Relaxed structures: Im-3m Nb(100) on Ia-3d Y3Al5O12(100)

13 cells of Nb(100) on 1 of Y3Al5O12(100), with [032] along [001]; the film is strained by +0.9% and +0.9% in the plane and −0.9% along its normal. The learned potential PET-MAD placed the film on the substrate, for up to three pairs of terminations. DFT then relaxed up to 6 Å on each side of the interface, with the rest of the substrate held and the rest of the film rigid, and the same atoms of each slab alone.

The interface (Al70Nb91O168Y42), relaxed in r2SCAN+rVV10:
371
Lattice="11.9803 0 0 0 11.9803 0 0 0 46.08" pbc="T T F"
O 3.439 8.163 6.921
Y 3.051 6.218 7.202
O 6.467 0.231 7.461
O 0.71 5.678 7.508
O 5.258 6.114 7.568
Al 8.243 7.058 7.577
O 7.055 8.278 7.841
O 9.736 7.795 8.017
O 8.181 5.45 8.12
O 1.259 9.338 8.103
O 10.672 3.393 8.167
O 4.756 2.677 8.263
O 2.216 1.452 8.415
Al 3.095 9.035 8.4
Al 6.03 1.472 8.53
O 3.797 10.694 8.514
Al 11.917 4.566 8.642
Y 6.052 10.543 8.598
Al 5.759 7.373 8.677
Y 0.175 7.465 8.663
Y 5.931 4.468 8.781
Y 0.064 1.6 8.852
O 7.38 2.679 8.948
Al 9.174 2.773 8.923
Al 3.051 2.941 8.926
O 3.469 4.728 9.042
O 9.759 1.133 9.089
O 2.385 7.197 9.139
Al 9.351 9.175 9.092
O 8.444 10.629 9.126
O 1.111 3.478 9.41
O 4.723 8.543 9.415
Al 0.687 10.15 9.486
O 11.034 9.409 9.616
O 5.476 0.472 9.944
O 11.26 5.708 9.88
Y 3.119 0.079 9.989
O 6.52 6.376 9.984
O 0.582 11.776 9.959
Al 9.02 11.941 10.139
Al 2.938 5.939 10.218
Y 8.964 5.95 10.236
O 9.313 3.623 10.54
O 8.681 8.306 10.542
O 2.216 9.74 10.502
O 3.353 2.392 10.619
O 5.647 4.16 11.116
O 6.375 10.197 11.11
O 11.594 1.82 11.164
O 0.379 7.727 11.198
O 7.821 0.639 11.319
O 1.749 5.366 11.395
O 4.16 6.527 11.364
O 10.181 11.38 11.389
Y 4.468 9.026 11.626
Al 5.993 0 11.674
Al 5.955 6.003 11.719
Al 11.968 5.985 11.726
Al 7.481 8.982 11.725
Al 0 0.039 11.767
Y 1.491 2.988 11.769
Al 4.508 2.977 11.778
Y 7.472 2.958 11.788
Al 10.475 3.022 11.761
Y 10.499 8.947 11.867
Al 1.444 8.953 11.855
O 1.763 0.623 12.138
O 7.78 5.383 12.094
O 10.187 6.591 12.115
O 4.196 11.361 12.06
O 6.319 7.794 12.338
O 5.641 1.784 12.399
O 11.581 4.232 12.359
O 0.322 10.181 12.418
O 9.354 2.389 12.952
O 3.363 3.601 12.952
O 2.627 8.379 12.952
O 8.617 9.591 12.952
Al 2.995 0 13.237
Y 8.985 0 13.237
Y 2.995 5.99 13.237
Al 8.985 5.99 13.237
O 11.374 0.368 13.522
O 5.384 5.622 13.522
O 0.606 6.359 13.522
O 6.596 11.612 13.522
O 1.213 2.627 14.129
O 7.203 3.363 14.129
O 10.768 8.617 14.129
O 4.777 9.354 14.129
O 3.601 1.213 14.366
O 9.591 4.777 14.366
O 8.379 7.203 14.366
O 2.389 10.768 14.366
Al 0 1.498 14.735
Y 5.99 1.498 14.735
Al 2.995 2.995 14.735
Al 8.985 2.995 14.735
Y 0 4.493 14.735
Al 5.99 4.493 14.735
Al 0 7.488 14.735
Y 5.99 7.488 14.735
Al 2.995 8.985 14.735
Al 8.985 8.985 14.735
Y 0 10.483 14.735
Al 5.99 10.483 14.735
O 8.379 1.213 15.103
O 2.389 4.777 15.103
O 3.601 7.203 15.103
O 9.591 10.768 15.103
O 10.768 2.627 15.34
O 4.777 3.363 15.34
O 1.213 8.617 15.34
O 7.203 9.354 15.34
O 0.606 0.368 15.947
O 6.596 5.622 15.947
O 11.374 6.359 15.947
O 5.384 11.612 15.947
Y 2.995 0 16.232
Al 8.985 0 16.232
Al 2.995 5.99 16.232
Y 8.985 5.99 16.232
O 2.627 2.389 16.517
O 8.617 3.601 16.517
O 9.354 8.379 16.517
O 3.363 9.591 16.517
O 6.359 1.782 17.124
O 0.368 4.208 17.124
O 5.622 7.772 17.124
O 11.612 10.198 17.124
O 10.198 0.606 17.361
O 4.208 5.384 17.361
O 1.782 6.596 17.361
O 7.772 11.374 17.361
Al 0 0 17.73
Al 5.99 0 17.73
Al 1.498 2.995 17.73
Y 4.493 2.995 17.73
Al 7.488 2.995 17.73
Y 10.483 2.995 17.73
Al 0 5.99 17.73
Al 5.99 5.99 17.73
Y 1.498 8.985 17.73
Al 4.493 8.985 17.73
Y 7.488 8.985 17.73
Al 10.483 8.985 17.73
O 4.208 0.606 18.098
O 10.198 5.384 18.098
O 7.772 6.596 18.098
O 1.782 11.374 18.098
O 0.368 1.782 18.335
O 6.359 4.208 18.335
O 11.612 7.772 18.335
O 5.622 10.198 18.335
O 8.617 2.389 18.942
O 2.627 3.601 18.942
O 3.363 8.379 18.942
O 9.354 9.591 18.942
Al 2.995 0 19.227
Y 8.985 0 19.227
Y 2.995 5.99 19.227
Al 8.985 5.99 19.227
O 6.596 0.368 19.512
O 0.606 5.622 19.512
O 5.384 6.359 19.512
O 11.374 11.612 19.512
O 4.777 2.627 20.119
O 10.768 3.363 20.119
O 7.203 8.617 20.119
O 1.213 9.354 20.119
O 2.389 1.213 20.356
O 8.379 4.777 20.356
O 9.591 7.203 20.356
O 3.601 10.768 20.356
Y 0 1.498 20.725
Al 5.99 1.498 20.725
Al 2.995 2.995 20.725
Al 8.985 2.995 20.725
Al 0 4.493 20.725
Y 5.99 4.493 20.725
Y 0 7.488 20.725
Al 5.99 7.488 20.725
Al 2.995 8.985 20.725
Al 8.985 8.985 20.725
Al 0 10.483 20.725
Y 5.99 10.483 20.725
O 9.591 1.213 21.093
O 3.601 4.777 21.093
O 2.389 7.203 21.093
O 8.379 10.768 21.093
O 7.203 2.627 21.331
O 1.213 3.363 21.331
O 4.777 8.617 21.331
O 10.768 9.354 21.331
O 5.384 0.368 21.937
O 11.374 5.622 21.937
O 6.596 6.359 21.937
O 0.606 11.612 21.937
Y 2.995 0 22.222
Al 8.985 0 22.222
Al 2.995 5.99 22.222
Y 8.985 5.99 22.222
O 3.363 2.389 22.507
O 9.354 3.601 22.507
O 8.617 8.379 22.507
O 2.627 9.591 22.507
O 11.612 1.799 23.083
O 5.567 4.205 23.118
O 0.362 7.775 23.108
O 6.319 10.199 23.094
O 7.753 0.621 23.317
O 1.793 5.362 23.361
O 4.181 6.594 23.381
O 10.206 11.428 23.385
Y 1.482 3.016 23.608
Al 5.957 0.027 23.703
Y 7.449 2.973 23.684
Al 10.475 2.981 23.731
Al 0.032 5.983 23.735
Al 5.95 5.984 23.707
Al 1.486 8.99 23.704
Y 4.472 8.961 23.683
Al 7.464 8.988 23.676
Y 10.485 9.024 23.692
Al 0.019 0.055 23.767
Al 4.441 3.007 23.76
O 7.735 5.343 24.047
O 10.222 6.526 24.064
O 4.174 11.437 24.127
O 1.786 0.691 24.155
O 5.585 1.811 24.325
O 6.344 7.768 24.282
O 0.392 10.248 24.278
O 11.647 4.133 24.411
O 8.601 9.649 24.831
O 9.327 2.335 24.909
O 2.582 8.296 24.911
O 3.24 3.558 24.99
Al 8.961 5.955 25.146
Y 8.962 0.019 25.246
Al 2.979 0.044 25.358
Y 3.003 5.989 25.425
O 6.612 11.68 25.435
O 5.347 5.611 25.501
O 0.669 6.309 25.507
O 11.416 0.464 25.602
O 10.879 8.636 25.942
O 4.748 9.366 25.944
O 7.193 3.296 26.086
O 8.371 7.269 26.114
O 9.498 4.74 26.299
O 2.364 10.698 26.319
O 3.628 1.267 26.459
Al 5.951 10.482 26.506
Al 8.946 2.95 26.605
Al 0.065 7.521 26.64
Y 6.089 7.536 26.644
Al 2.99 9.007 26.563
Al 8.957 9.012 26.556
Y 0.064 10.485 26.632
Y 5.901 1.461 26.73
Al 6.047 4.498 26.679
Al 3.01 2.962 26.764
Y 0 4.447 26.789
O 9.599 10.711 26.92
O 1.202 2.435 26.965
Al 11.706 1.353 27.171
O 7.167 9.441 27.174
O 8.364 1.188 27.28
O 4.783 3.439 27.335
O 2.347 4.691 27.26
O 3.774 7.442 27.276
O 1.279 8.62 27.349
O 10.58 2.753 27.396
O 6.831 5.67 27.709
O 11.391 6.374 27.788
O 5.377 11.467 27.828
Y 9.106 6.143 28.054
O 9.409 8.301 28.133
Al 9.164 11.661 28.357
Nb 4.043 0.294 29.257
Nb 2.486 4.855 29.347
Nb 1.201 2 29.411
Nb 4.1 7.504 29.398
Nb 5.171 3.029 29.455
Nb 10.149 3.527 29.543
Nb 1.524 9.284 29.512
Nb 6.394 10.492 29.487
Nb 7.849 1.718 29.564
Nb 11.563 11.608 29.657
Nb 6.622 5.867 29.79
Nb 11.785 6.615 29.827
Nb 9.05 8.699 29.97
Nb 4.03 9.94 30.951
Nb 3.127 2.584 31.095
Nb 0.338 4.311 31.077
Nb 2.128 7.173 31.128
Nb 8.677 11.103 31.07
Nb 5.901 0.753 31.16
Nb 10.542 1.679 31.153
Nb 7.649 3.649 31.202
Nb 4.726 5.295 31.236
Nb 9.48 6.224 31.223
Nb 6.62 8.156 31.188
Nb 11.453 9.084 31.243
Nb 1.522 11.761 31.16
Nb 6.346 10.394 32.75
Nb 3.635 0.261 32.77
Nb 8.17 1.238 32.812
Nb 0.894 2.146 32.779
Nb 5.378 3.007 32.846
Nb 10.055 3.97 32.811
Nb 2.622 4.886 32.789
Nb 7.23 5.824 32.821
Nb 11.894 6.717 32.843
Nb 4.456 7.681 32.784
Nb 1.77 9.507 32.801
Nb 10.994 11.379 32.843
Nb 9.112 8.62 32.89
Nb 5.906 0.751 34.416
Nb 10.514 1.673 34.416
Nb 3.141 2.594 34.416
Nb 7.749 3.516 34.416
Nb 0.377 4.438 34.416
Nb 4.984 5.359 34.416
Nb 9.592 6.281 34.416
Nb 2.22 7.202 34.416
Nb 6.827 8.124 34.416
Nb 11.435 9.045 34.416
Nb 4.063 9.967 34.416
Nb 8.671 10.889 34.416
Nb 1.298 11.81 34.416
Nb 3.603 0.292 36.065
Nb 8.211 1.213 36.065
Nb 0.839 2.135 36.065
Nb 5.446 3.056 36.065
Nb 10.054 3.978 36.065
Nb 2.682 4.899 36.065
Nb 7.29 5.821 36.065
Nb 11.897 6.743 36.065
Nb 4.525 7.664 36.065
Nb 9.133 8.586 36.065
Nb 1.76 9.507 36.065
Nb 6.368 10.429 36.065
Nb 10.976 11.35 36.065
Nb 5.904 0.749 37.717
Nb 10.511 1.67 37.717
Nb 3.139 2.592 37.717
Nb 7.747 3.513 37.717
Nb 0.374 4.435 37.717
Nb 4.982 5.356 37.717
Nb 9.59 6.278 37.717
Nb 2.217 7.199 37.717
Nb 6.825 8.121 37.717
Nb 11.433 9.043 37.717
Nb 4.061 9.964 37.717
Nb 8.668 10.886 37.717
Nb 1.296 11.807 37.717
Nb 3.597 0.283 39.16
Nb 8.205 1.204 39.16
Nb 0.832 2.126 39.16
Nb 5.44 3.048 39.16
Nb 10.048 3.969 39.16
Nb 2.675 4.891 39.16
Nb 7.283 5.812 39.16
Nb 11.891 6.734 39.16
Nb 4.519 7.655 39.16
Nb 9.126 8.577 39.16
Nb 1.754 9.498 39.16
Nb 6.362 10.42 39.16
Nb 10.97 11.342 39.16

The strained slab of Im-3m Nb(100) alone (Nb91), relaxed in r2SCAN+rVV10:
91
Lattice="11.9803 0 0 0 11.9803 0 0 0 23.04" pbc="T T F"
Nb 3.583 0.308 6.816
Nb 8.19 1.229 6.816
Nb 0.818 2.151 6.816
Nb 5.426 3.073 6.816
Nb 10.033 3.994 6.816
Nb 2.661 4.916 6.816
Nb 7.269 5.837 6.816
Nb 11.877 6.759 6.816
Nb 4.504 7.68 6.816
Nb 9.112 8.602 6.816
Nb 1.739 9.524 6.816
Nb 6.347 10.445 6.816
Nb 10.955 11.367 6.816
Nb 5.888 0.772 8.219
Nb 10.496 1.694 8.219
Nb 3.123 2.615 8.219
Nb 7.731 3.537 8.219
Nb 0.358 4.458 8.219
Nb 4.966 5.38 8.219
Nb 9.574 6.301 8.219
Nb 2.202 7.223 8.219
Nb 6.809 8.145 8.219
Nb 11.417 9.066 8.219
Nb 4.045 9.988 8.219
Nb 8.652 10.909 8.219
Nb 1.28 11.831 8.219
Nb 3.586 0.314 9.872
Nb 8.194 1.235 9.872
Nb 0.821 2.157 9.872
Nb 5.429 3.078 9.872
Nb 10.037 4 9.872
Nb 2.664 4.921 9.872
Nb 7.272 5.843 9.872
Nb 11.88 6.764 9.872
Nb 4.507 7.686 9.872
Nb 9.115 8.608 9.872
Nb 1.743 9.529 9.872
Nb 6.35 10.451 9.872
Nb 10.958 11.372 9.872
Nb 5.891 0.776 11.517
Nb 10.499 1.698 11.517
Nb 3.127 2.619 11.517
Nb 7.735 3.541 11.517
Nb 0.362 4.462 11.517
Nb 4.97 5.384 11.517
Nb 9.578 6.305 11.517
Nb 2.205 7.227 11.517
Nb 6.813 8.149 11.517
Nb 11.421 9.07 11.517
Nb 4.048 9.992 11.517
Nb 8.656 10.913 11.517
Nb 1.284 11.835 11.517
Nb 3.589 0.316 13.166
Nb 8.197 1.238 13.166
Nb 0.824 2.159 13.166
Nb 5.432 3.081 13.166
Nb 10.04 4.003 13.166
Nb 2.667 4.924 13.166
Nb 7.275 5.846 13.166
Nb 11.883 6.767 13.166
Nb 4.51 7.689 13.166
Nb 9.118 8.61 13.166
Nb 1.746 9.532 13.166
Nb 6.354 10.454 13.166
Nb 10.961 11.375 13.166
Nb 5.889 0.773 14.818
Nb 10.497 1.695 14.818
Nb 3.125 2.616 14.818
Nb 7.732 3.538 14.818
Nb 0.36 4.46 14.818
Nb 4.968 5.381 14.818
Nb 9.576 6.303 14.818
Nb 2.203 7.224 14.818
Nb 6.811 8.146 14.818
Nb 11.419 9.067 14.818
Nb 4.046 9.989 14.818
Nb 8.654 10.911 14.818
Nb 1.282 11.832 14.818
Nb 3.583 0.308 16.261
Nb 8.19 1.229 16.261
Nb 0.818 2.151 16.261
Nb 5.426 3.072 16.261
Nb 10.034 3.994 16.261
Nb 2.661 4.915 16.261
Nb 7.269 5.837 16.261
Nb 11.877 6.759 16.261
Nb 4.504 7.68 16.261
Nb 9.112 8.602 16.261
Nb 1.74 9.523 16.261
Nb 6.347 10.445 16.261
Nb 10.955 11.366 16.261
